Relaxed structures from a DFT study of an O vacancy near the interface of monoclinic HfO2(001) on amorphous SiO2

They can include metastable forms and reference structures, such as a clean host or a free molecule. Learned potentials proposed many of the starting structures, and made any amorphous part.

A periodic cell (Hf50O177Si39), relaxed in HSE06:
266
Lattice="11.4649 0 0 0.1224 11.5557 0 0 0 26.6217" pbc="T T T"
O 10.499 1.832 0.106
O 0.528 4.085 0.055
O 2.88 8.651 0.096
O 7.941 8.841 0.101
O 3.455 11.329 0.097
O 1.185 6.741 0.22
O 6.151 4.157 0.306
O 2.781 2.303 0.516
O 9.639 5.301 0.527
O 0.591 9.312 0.519
O 7.46 0.264 0.617
Hf 5.693 11.411 0.668
O 5.454 7.024 0.757
Hf 3.545 6.789 0.948
Hf 9.997 9.023 0.971
Hf 0.784 2.239 1.223
Hf 7.752 4.498 1.242
Hf 9.123 0.801 1.407
Hf 4.722 3.201 1.392
Hf 0.127 5.593 1.586
Hf 2.406 10.107 1.557
Hf 6.818 8.006 1.671
O 1.194 0.323 1.783
O 8.309 2.697 1.811
O 3.611 4.911 1.761
O 5.845 9.743 1.883
O 10.627 7.361 2.003
O 5.468 1.458 2.365
O 10.126 10.702 2.4
O 0.906 3.783 2.545
O 7.74 6.179 2.454
O 3.28 8.364 2.571
O 10.821 1.754 2.74
O 8.613 8.681 2.714
O 6.3 4.03 2.82
O 1.669 6.278 2.829
O 3.849 10.971 2.792
O 3.542 2.863 3.231
O 10.325 5.127 3.229
O 8.142 0.571 3.282
O 1.246 9.749 3.276
O 5.887 7.596 3.487
Hf 0.213 0.01 3.656
Hf 7.141 2.302 3.683
Hf 2.617 4.628 3.697
Hf 9.492 6.981 3.704
Hf 4.832 9.361 3.748
Hf 3.967 1.063 4.032
Hf 1.765 7.941 4.133
Hf 8.662 10.313 4.098
Hf 10.857 3.363 4.156
Hf 6.31 5.702 4.165
O 1.933 0.801 4.415
O 8.854 3.048 4.504
O 4.316 5.406 4.475
O 6.651 10.05 4.455
O 11.22 7.578 4.564
O 5.858 1.332 5.036
O 1.304 3.649 5.106
O 8.21 5.947 5.102
O 10.543 10.565 5.052
O 3.638 8.267 5.16
O 11.152 1.479 5.344
O 6.6 3.793 5.374
O 2.063 6.088 5.415
O 8.948 8.402 5.363
O 4.375 10.736 5.351
O 3.592 2.053 5.908
O 10.495 4.401 5.948
O 1.361 8.979 5.928
O 8.279 11.318 5.922
O 5.951 6.608 6.037
Hf 1.593 1.743 6.289
Hf 8.479 4.073 6.331
Hf 10.848 8.644 6.337
Hf 6.278 10.983 6.292
Hf 3.924 6.376 6.37
Hf 9.9 0.433 6.718
Hf 5.314 2.771 6.713
Hf 3.1 9.676 6.75
Hf 0.769 5.071 6.786
Hf 7.691 7.37 6.773
O 2.119 11.454 7.047
O 8.977 2.258 7.137
O 4.361 4.55 7.136
O 6.707 9.146 7.091
O 11.315 6.869 7.223
O 6.211 1.072 7.661
O 1.646 3.362 7.718
O 8.559 5.678 7.74
O 10.88 10.296 7.656
O 3.991 7.973 7.763
O 4.785 10.545 7.931
O 0.099 1.298 7.965
O 7.015 3.644 7.967
O 2.443 5.926 8.037
O 9.353 8.214 8.02
O 8.82 0.099 8.518
O 4.29 2.459 8.544
O 2.02 9.325 8.528
O 11.137 4.706 8.612
O 6.644 7.057 8.65
Hf 7.906 1.894 8.896
Hf 5.66 8.83 8.928
Hf 1.079 11.124 8.902
Hf 3.317 4.224 8.97
Hf 10.235 6.542 9.034
Hf 4.719 0.628 9.295
Hf 0.168 2.89 9.375
Hf 7.062 5.228 9.39
Hf 9.376 9.851 9.367
Hf 2.492 7.561 9.452
O 2.71 0.313 9.643
O 7.387 9.53 9.722
O 5.077 4.934 9.846
O 9.633 2.437 9.888
O 0.527 7.097 9.909
O 11.256 10.12 10.222
O 6.623 0.861 10.257
O 2.022 3.188 10.309
O 8.93 5.445 10.334
O 4.427 7.754 10.385
O 7.298 3.356 10.502
O 5.127 10.248 10.507
O 0.454 0.989 10.594
O 2.831 5.607 10.64
O 9.696 7.915 10.728
O 4.371 1.61 11.09
O 2.098 8.801 11.119
O 8.962 10.942 11.135
O 11.257 3.887 11.241
Hf 2.346 1.232 11.505
Hf 9.219 3.77 11.455
O 6.719 6.137 11.512
Hf 4.723 5.941 11.623
Hf 7.039 10.441 11.603
Hf 0.116 8.212 11.707
Hf 6.236 2.159 11.845
Hf 3.84 9.476 11.893
Hf 10.744 11.462 11.915
Hf 1.574 4.591 12.049
O 2.934 11.129 12.309
Hf 8.403 7.051 12.404
O 7.51 8.766 12.407
O 5.128 3.844 12.54
O 1.463 6.833 12.587
O 11.009 9.773 12.744
O 8.074 2.719 12.812
O 2.605 2.898 12.832
O 7.137 0.549 12.901
O 4.01 7.7 12.971
O 9.299 4.977 13.053
O 5.383 10.458 13.091
O 0.588 0.691 13.238
O 10.484 7.057 13.184
O 3.313 5.383 13.265
Si 4.062 3.093 13.544
Si 8.542 1.29 13.584
O 4.839 1.592 13.604
O 0.43 4.74 13.632
Si 2.734 6.875 13.583
Si 10.553 5.558 13.928
Si 5.054 0.035 14.237
O 1.591 9.868 14.303
O 8.059 6.906 14.375
Si 0.797 11.314 14.549
O 2.338 7.43 15.048
O 3.915 3.507 15.053
O 3.887 11.138 15.058
O 8.199 1.599 15.198
O 10.787 10.983 15.16
O 6.134 0.174 15.41
O 10.373 5.325 15.522
Si 1.641 8.813 15.543
O 8.997 9.044 15.571
O 1.497 0.43 15.79
Si 8.23 7.619 15.791
O 0.111 8.607 15.989
Si 10.371 9.704 16.063
Si 6.928 1.343 16.185
Si 2.909 11.148 16.322
O 6.027 2.703 16.396
O 6.778 7.839 16.436
Si 4.644 3.557 16.482
O 2.497 9.605 16.679
O 4.801 5.135 16.788
O 9.024 6.827 16.991
Si 10.248 5.78 17.067
O 3.569 2.951 17.512
O 0.16 6.482 17.538
O 3.426 0.315 17.602
O 10.22 10.196 17.571
O 7.233 0.759 17.67
O 4.587 7.687 17.668
Si 6.093 8.302 17.804
Si 4.213 6.126 17.934
O 6.339 9.883 17.895
O 2.632 5.982 18.127
O 10.016 4.624 18.22
Si 3.094 1.696 18.387
O 1.517 1.731 18.701
Si 7.046 11.091 18.707
Si 1.197 6.331 18.759
Si 10.06 10.565 19.115
O 6.664 7.673 19.198
O 4.978 5.643 19.27
O 10.768 0.357 19.407
O 8.469 10.714 19.406
O 1.277 7.694 19.604
O 3.973 1.748 19.723
Si 10.714 4.345 19.69
O 0.658 5.146 19.715
Si 0.399 1.45 19.841
O 5.952 11.413 19.848
O 11.02 2.804 20.015
O 10.733 9.396 20.014
Si 6.146 6.414 20.062
O 7.382 5.43 20.329
Si 0.726 8.888 20.513
O 1.836 10.078 20.458
Si 4.825 0.786 20.689
O 9.798 4.845 20.929
O 1.195 0.961 21.187
O 5.836 1.7 21.54
O 5.471 6.814 21.489
O 3.813 11.52 21.544
Si 8.333 4.996 21.557
Si 2.212 11.204 21.575
O 5.234 4.188 21.999
O 0.585 8.434 22.066
O 7.757 3.579 22.157
Si 6.255 2.992 22.385
Si 5.039 5.693 22.571
O 8.298 6.176 22.692
O 1.73 10.585 23.016
O 3.545 5.82 23.107
Si 0.762 9.313 23.409
O 6.067 2.478 23.919
O 6.003 5.836 23.861
O 10.789 9.802 23.939
Si 7.398 6.603 23.986
O 7.124 8.167 24.246
O 10.147 0.69 24.329
O 11.238 2.979 24.422
O 1.707 4.674 24.365
O 8.294 10.404 24.485
O 3.534 1.432 24.593
Si 3.216 5.173 24.561
O 1.341 8.401 24.607
O 10.711 5.495 24.761
Si 9.821 10.754 24.792
Si 4.809 2.433 24.905
O 4.137 3.888 24.936
Si 0.331 4.354 25.067
Si 11.099 1.605 25.209
O 8.149 6.029 25.307
Si 7.283 9.413 25.284
O 1.135 1.076 25.68
O 3.445 6.218 25.711
O 5.956 10.203 25.706
Si 9.688 6.212 25.777
Si 2.77 1.099 25.985
O 10.147 7.717 26.012
Si 1.383 8.22 26.202
O 5.207 1.831 26.376
O 9.98 10.756 26.41

A periodic cell (Hf50O177Si39, charge -1, net moment 1 μB), relaxed in HSE06:
266
Lattice="11.4649 0 0 0.1224 11.5557 0 0 0 26.6217" pbc="T T T"
O 10.504 1.835 0.107
O 0.529 4.091 0.058
O 2.879 8.657 0.1
O 7.941 8.839 0.101
O 3.46 11.335 0.094
O 1.182 6.747 0.216
O 6.163 4.166 0.306
O 2.783 2.311 0.513
O 9.637 5.309 0.521
O 0.59 9.32 0.523
O 7.462 0.261 0.625
Hf 5.693 11.416 0.685
O 5.447 7.031 0.766
Hf 3.538 6.795 0.965
Hf 9.996 9.029 0.979
Hf 0.787 2.246 1.23
Hf 7.759 4.501 1.253
Hf 9.126 0.804 1.416
Hf 4.734 3.208 1.399
Hf 0.131 5.601 1.594
Hf 2.41 10.115 1.564
Hf 6.818 8.005 1.681
O 1.201 0.332 1.78
O 8.312 2.697 1.805
O 3.618 4.912 1.756
O 5.851 9.745 1.884
O 10.627 7.366 2
O 5.474 1.46 2.36
O 10.13 10.704 2.397
O 0.912 3.79 2.545
O 7.744 6.182 2.46
O 3.287 8.372 2.572
O 10.824 1.76 2.738
O 8.616 8.684 2.716
O 6.303 4.032 2.821
O 1.685 6.287 2.816
O 3.86 10.978 2.786
O 3.552 2.87 3.229
O 10.337 5.139 3.232
O 8.154 0.579 3.292
O 1.254 9.758 3.274
O 5.893 7.602 3.493
Hf 0.218 0.02 3.663
Hf 7.149 2.311 3.696
Hf 2.624 4.635 3.704
Hf 9.496 6.99 3.716
Hf 4.838 9.368 3.757
Hf 3.974 1.07 4.041
Hf 1.773 7.95 4.143
Hf 8.665 10.314 4.109
Hf 10.864 3.37 4.165
Hf 6.318 5.706 4.181
O 1.939 0.808 4.41
O 8.857 3.079 4.483
O 4.324 5.412 4.471
O 6.653 10.056 4.451
O 11.228 7.587 4.558
O 5.868 1.338 5.033
O 10.549 10.578 5.045
O 1.315 3.662 5.1
O 8.221 5.954 5.11
O 3.648 8.278 5.161
O 11.159 1.49 5.333
O 4.38 10.747 5.35
O 6.607 3.8 5.377
O 2.075 6.103 5.405
O 8.957 8.406 5.365
O 3.6 2.061 5.903
O 1.366 8.991 5.921
O 8.284 11.29 5.933
O 10.503 4.391 5.959
O 5.96 6.608 6.043
Hf 1.596 1.754 6.296
Hf 8.482 4.075 6.346
Hf 10.852 8.648 6.349
Hf 6.281 10.979 6.307
Hf 3.932 6.384 6.381
Hf 9.904 0.44 6.72
Hf 5.322 2.773 6.724
Hf 0.778 5.092 6.794
Hf 7.703 7.365 6.8
Hf 3.103 9.687 6.763
O 2.134 11.469 7.046
O 8.924 2.231 7.069
O 4.369 4.554 7.129
O 6.704 9.135 7.087
O 11.322 6.884 7.216
O 6.206 1.067 7.652
O 1.658 3.37 7.707
O 10.887 10.297 7.65
O 8.576 5.67 7.753
O 3.996 7.981 7.762
O 0.104 1.31 7.943
O 4.79 10.541 7.935
O 7.018 3.646 7.983
O 2.456 5.938 8.03
O 9.357 8.215 8.025
O 8.847 0.118 8.522
O 4.293 2.459 8.54
O 2.015 9.336 8.519
O 11.193 4.756 8.605
O 6.661 7.046 8.665
Hf 7.909 1.902 8.895
Hf 5.666 8.822 8.939
Hf 1.07 11.141 8.91
Hf 3.337 4.235 8.976
Hf 10.242 6.544 9.072
Hf 4.716 0.63 9.308
Hf 0.182 2.927 9.368
Hf 7.115 5.221 9.444
Hf 9.389 9.859 9.381
Hf 2.481 7.578 9.466
O 2.706 0.3 9.66
O 9.635 2.589 9.709
O 7.389 9.541 9.706
O 5.095 4.917 9.858
O 0.527 7.141 9.92
O 6.612 0.87 10.244
O 11.257 10.156 10.222
O 2.062 3.2 10.301
O 8.967 5.46 10.373
O 4.431 7.756 10.386
O 7.338 3.327 10.543
O 5.133 10.248 10.511
O 0.447 1.039 10.567
O 2.837 5.632 10.627
O 9.703 7.961 10.731
O 4.358 1.609 11.096
O 2.104 8.848 11.108
O 8.945 10.961 11.117
O 11.295 3.933 11.213
Hf 2.328 1.24 11.514
O 6.717 6.122 11.5
Hf 9.249 3.606 11.554
Hf 4.722 5.944 11.619
Hf 7.047 10.426 11.608
Hf 0.106 8.312 11.73
Hf 10.55 0.069 11.924
Hf 6.228 2.157 11.859
Hf 3.843 9.496 11.9
Hf 1.571 4.613 12.028
O 2.96 11.154 12.339
Hf 8.432 7.011 12.357
O 7.516 8.729 12.367
O 5.106 3.837 12.542
O 1.463 6.891 12.579
O 10.991 9.871 12.744
O 2.586 2.907 12.834
O 7.115 0.548 12.892
O 7.954 2.762 12.942
O 9.334 4.956 13.049
O 4.014 7.724 12.976
O 5.4 10.44 13.1
O 0.607 0.708 13.229
O 3.314 5.408 13.249
O 10.482 7.074 13.177
Si 4.044 3.082 13.54
Si 8.526 1.298 13.604
O 4.804 1.576 13.621
O 0.467 4.775 13.638
Si 2.732 6.896 13.571
Si 10.573 5.571 13.911
Si 5.053 0.02 14.237
O 8.049 6.888 14.344
O 1.59 9.837 14.282
Si 0.795 11.289 14.509
O 3.904 3.518 15.047
O 2.346 7.416 15.056
O 3.911 11.061 15.067
O 8.2 1.591 15.245
O 10.812 10.975 15.192
O 6.121 0.181 15.421
O 10.394 5.344 15.512
Si 1.629 8.793 15.53
O 8.988 9.032 15.549
O 1.518 0.417 15.739
Si 8.214 7.608 15.752
O 0.096 8.574 15.962
Si 10.366 9.682 16.046
Si 6.917 1.345 16.198
Si 2.901 11.123 16.3
O 6.005 2.7 16.417
O 6.764 7.844 16.408
Si 4.625 3.552 16.476
O 2.457 9.594 16.681
O 4.784 5.128 16.798
O 8.991 6.813 16.969
Si 10.229 5.787 17.05
O 3.539 2.946 17.5
O 3.409 0.3 17.584
O 0.121 6.505 17.564
O 10.203 10.137 17.571
O 7.202 0.76 17.693
O 4.574 7.684 17.656
Si 6.083 8.294 17.779
Si 4.189 6.127 17.927
O 6.319 9.875 17.896
O 2.605 5.988 18.116
O 10.002 4.617 18.198
Si 3.075 1.68 18.363
O 1.499 1.714 18.686
Si 7.027 11.079 18.711
Si 1.174 6.329 18.761
Si 10.044 10.539 19.102
O 6.654 7.659 19.174
O 4.939 5.652 19.277
O 10.751 0.336 19.383
O 8.454 10.695 19.402
O 1.267 7.677 19.629
O 3.958 1.731 19.7
Si 10.695 4.333 19.664
O 0.643 5.127 19.703
Si 0.376 1.435 19.818
O 5.941 11.392 19.866
O 10.993 2.788 19.989
Si 6.125 6.414 20.05
O 10.72 9.386 20.025
O 7.356 5.421 20.315
Si 0.713 8.88 20.521
O 1.823 10.071 20.459
Si 4.807 0.783 20.679
O 9.778 4.835 20.905
O 1.167 0.955 21.171
O 5.811 1.713 21.525
Si 8.316 4.995 21.539
O 5.468 6.823 21.484
O 3.792 11.528 21.541
Si 2.192 11.206 21.568
O 5.22 4.199 22.001
O 7.741 3.58 22.145
O 0.576 8.434 22.077
Si 6.238 2.997 22.377
Si 5.035 5.706 22.571
O 8.29 6.182 22.667
O 1.715 10.594 23.012
O 3.545 5.839 23.115
Si 0.752 9.32 23.414
O 6.061 2.476 23.908
O 6.007 5.848 23.854
O 10.778 9.808 23.938
Si 7.404 6.615 23.973
O 7.129 8.178 24.239
O 10.147 0.697 24.331
O 11.241 2.985 24.425
O 1.714 4.673 24.368
O 8.288 10.415 24.489
O 3.534 1.442 24.594
Si 3.22 5.183 24.57
O 1.34 8.416 24.612
O 10.721 5.504 24.76
Si 9.816 10.763 24.797
Si 4.81 2.44 24.907
O 4.148 3.9 24.93
Si 0.336 4.359 25.072
Si 11.102 1.61 25.213
O 8.162 6.038 25.284
Si 7.281 9.419 25.29
O 1.138 1.075 25.672
O 3.444 6.225 25.72
O 5.955 10.208 25.711
Si 9.694 6.222 25.775
Si 2.771 1.105 25.987
O 10.151 7.727 26.008
Si 1.381 8.229 26.209
O 5.214 1.841 26.375
O 9.98 10.761 26.411

A periodic cell (Hf50O177Si39, charge -1, net moment 1 μB), relaxed in HSE06:
266
Lattice="11.4649 0 0 0.1224 11.5557 0 0 0 26.6217" pbc="T T T"
O 10.502 1.849 0.119
O 0.528 4.101 0.068
O 2.884 8.663 0.115
O 7.944 8.843 0.108
O 3.46 11.344 0.101
O 1.182 6.758 0.226
O 6.173 4.17 0.311
O 2.788 2.32 0.517
O 9.64 5.324 0.527
O 0.595 9.333 0.532
O 7.467 0.273 0.631
Hf 5.7 11.425 0.683
O 5.45 7.039 0.785
Hf 3.54 6.802 0.986
Hf 10.002 9.039 0.989
Hf 0.79 2.258 1.236
Hf 7.765 4.513 1.262
Hf 9.13 0.815 1.426
Hf 4.74 3.213 1.394
Hf 0.135 5.613 1.602
Hf 2.417 10.126 1.574
Hf 6.824 8.016 1.691
O 1.207 0.344 1.788
O 8.319 2.709 1.816
O 3.629 4.916 1.767
O 5.859 9.759 1.893
O 10.635 7.38 2.013
O 5.481 1.472 2.359
O 10.136 10.717 2.408
O 7.752 6.195 2.471
O 0.919 3.803 2.552
O 3.296 8.387 2.587
O 10.83 1.774 2.744
O 8.623 8.698 2.728
O 6.311 4.046 2.829
O 1.701 6.3 2.819
O 3.866 10.99 2.796
O 3.56 2.88 3.233
O 10.344 5.153 3.241
O 8.16 0.592 3.303
O 1.258 9.77 3.281
O 5.903 7.617 3.506
Hf 0.225 0.034 3.668
Hf 7.158 2.327 3.703
Hf 2.637 4.645 3.707
Hf 9.506 7.004 3.728
Hf 4.849 9.383 3.767
Hf 3.984 1.083 4.046
Hf 8.673 10.329 4.121
Hf 10.873 3.384 4.172
Hf 6.328 5.719 4.19
Hf 1.785 7.964 4.151
O 1.948 0.82 4.417
O 8.866 3.095 4.492
O 4.334 5.428 4.48
O 6.664 10.069 4.465
O 11.24 7.595 4.572
O 5.877 1.352 5.039
O 1.324 3.677 5.104
O 8.232 5.968 5.12
O 10.559 10.592 5.056
O 3.66 8.291 5.173
O 11.165 1.504 5.332
O 6.617 3.814 5.385
O 2.086 6.121 5.411
O 8.97 8.421 5.381
O 4.393 10.761 5.36
O 3.61 2.08 5.906
O 1.379 9.014 5.923
O 8.294 11.305 5.947
O 10.515 4.41 5.969
O 5.973 6.623 6.055
Hf 1.605 1.773 6.293
Hf 6.292 10.994 6.32
Hf 8.492 4.094 6.354
Hf 3.944 6.4 6.389
Hf 10.868 8.668 6.357
Hf 9.916 0.459 6.728
Hf 5.332 2.784 6.731
Hf 0.79 5.119 6.797
Hf 7.715 7.381 6.813
Hf 3.119 9.7 6.771
O 8.936 2.248 7.079
O 4.381 4.568 7.134
O 6.721 9.153 7.103
O 2.157 11.489 7.053
O 11.346 6.915 7.238
O 6.222 1.084 7.662
O 1.668 3.397 7.707
O 10.899 10.314 7.659
O 8.592 5.688 7.765
O 4.014 7.997 7.777
O 0.12 1.334 7.924
O 4.803 10.557 7.949
O 7.031 3.666 7.989
O 2.469 5.96 8.033
O 9.373 8.229 8.051
O 8.873 0.139 8.547
O 4.301 2.468 8.548
O 2.022 9.348 8.519
O 11.211 4.797 8.616
O 6.675 7.065 8.677
Hf 7.916 1.921 8.901
Hf 1.092 11.162 8.899
Hf 3.352 4.251 8.978
Hf 5.682 8.842 8.955
Hf 10.272 6.577 9.095
Hf 4.719 0.644 9.333
Hf 0.204 2.958 9.353
Hf 7.134 5.242 9.449
Hf 9.409 9.872 9.397
Hf 2.505 7.596 9.476
O 2.715 0.295 9.688
O 9.652 2.598 9.722
O 7.41 9.556 9.724
O 5.117 4.927 9.86
O 0.545 7.188 9.965
O 11.276 10.205 10.24
O 6.629 0.883 10.253
O 2.077 3.219 10.298
O 8.987 5.494 10.382
O 4.448 7.765 10.403
O 0.464 1.104 10.501
O 7.36 3.345 10.546
O 5.148 10.252 10.528
O 2.855 5.647 10.613
O 9.753 8.012 10.781
O 4.37 1.615 11.115
O 2.132 8.88 11.109
O 11.308 3.947 11.209
O 8.974 10.947 11.153
O 6.74 6.141 11.507
Hf 2.316 1.234 11.551
Hf 9.267 3.643 11.559
Hf 4.744 5.948 11.619
Hf 7.064 10.444 11.626
Hf 10.541 0.248 11.815
Hf 0.168 8.373 11.768
Hf 6.244 2.172 11.867
Hf 3.869 9.494 11.938
Hf 1.592 4.621 12.013
Hf 8.451 7.031 12.377
O 7.544 8.75 12.391
O 3.003 11.158 12.365
O 5.125 3.84 12.543
O 1.492 6.899 12.551
O 2.596 2.914 12.831
O 11.195 10.087 12.783
O 7.159 0.585 12.893
O 7.961 2.824 12.959
O 9.391 5.014 13.038
O 4.028 7.711 13.003
O 0.641 0.702 13.088
O 5.449 10.458 13.093
O 3.331 5.388 13.212
O 10.52 7.153 13.22
Si 4.054 3.09 13.539
Si 8.539 1.363 13.623
O 4.805 1.579 13.634
O 0.499 4.817 13.63
Si 2.745 6.865 13.572
Si 10.619 5.626 13.924
O 1.613 9.535 14.125
Si 5.043 0.016 14.242
Si 0.654 10.971 14.154
O 8.037 6.868 14.349
O 3.923 3.548 15.039
O 3.916 10.971 15.02
O 2.343 7.243 15.091
O 10.74 10.807 15.07
O 8.182 1.618 15.259
O 1.394 0.156 15.424
O 6.106 0.19 15.424
O 10.443 5.382 15.521
Si 1.614 8.642 15.491
O 8.95 8.944 15.679
Si 8.158 7.53 15.793
O 11.54 8.464 15.924
Si 10.368 9.599 16.044
Si 2.773 11.038 16.135
Si 6.899 1.346 16.211
O 6.693 7.778 16.41
O 5.978 2.689 16.452
Si 4.595 3.542 16.492
O 2.428 9.502 16.594
O 4.758 5.107 16.852
O 8.883 6.669 16.995
Si 10.196 5.742 17.073
O 3.198 0.284 17.419
O 3.473 2.919 17.464
O 10.323 10.127 17.556
O 7.193 0.738 17.694
O 11.484 6.529 17.659
O 4.504 7.675 17.659
Si 6.016 8.28 17.766
Si 4.125 6.12 17.946
O 6.273 9.862 17.855
O 2.537 5.963 18.095
O 10.011 4.527 18.178
Si 2.982 1.626 18.276
O 1.425 1.722 18.676
Si 7.023 11.034 18.684
Si 1.13 6.301 18.795
Si 10.061 10.49 19.082
O 6.587 7.672 19.174
O 4.85 5.684 19.324
O 8.458 10.605 19.326
O 10.717 0.301 19.429
O 3.922 1.583 19.573
Si 10.67 4.286 19.668
O 0.622 5.074 19.718
O 1.279 7.625 19.69
Si 0.342 1.409 19.835
O 5.976 11.342 19.881
O 10.948 2.751 20.045
O 10.718 9.336 20.019
Si 6.068 6.433 20.061
O 7.302 5.436 20.302
Si 0.707 8.85 20.541
O 1.814 10.043 20.466
Si 4.791 0.74 20.622
O 9.729 4.833 20.871
O 1.172 0.935 21.166
O 5.74 1.754 21.435
Si 8.272 4.995 21.512
O 5.452 6.85 21.511
O 3.795 11.504 21.526
Si 2.194 11.185 21.562
O 5.181 4.223 22.005
O 7.695 3.576 22.107
O 0.559 8.429 22.102
Si 6.188 2.998 22.331
Si 5.02 5.727 22.59
O 8.268 6.172 22.653
O 1.725 10.586 23.016
O 3.535 5.867 23.145
Si 0.756 9.323 23.428
O 6.023 2.442 23.853
O 6.002 5.853 23.868
Si 7.403 6.614 23.968
O 10.789 9.822 23.962
O 7.136 8.179 24.241
O 10.141 0.708 24.343
O 11.231 2.997 24.436
O 1.722 4.662 24.383
O 8.294 10.417 24.499
O 3.516 1.445 24.595
Si 3.223 5.184 24.588
O 1.348 8.421 24.626
O 10.735 5.522 24.769
Si 9.819 10.773 24.81
Si 4.803 2.432 24.89
O 4.161 3.901 24.927
Si 0.338 4.367 25.082
Si 11.097 1.622 25.224
O 8.174 6.042 25.275
Si 7.286 9.418 25.294
O 1.132 1.089 25.687
O 5.96 10.209 25.716
O 3.445 6.213 25.75
Si 9.7 6.235 25.778
Si 2.767 1.112 25.994
O 10.153 7.74 26.018
Si 1.386 8.238 26.221
O 5.22 1.843 26.359
O 9.98 10.774 26.425
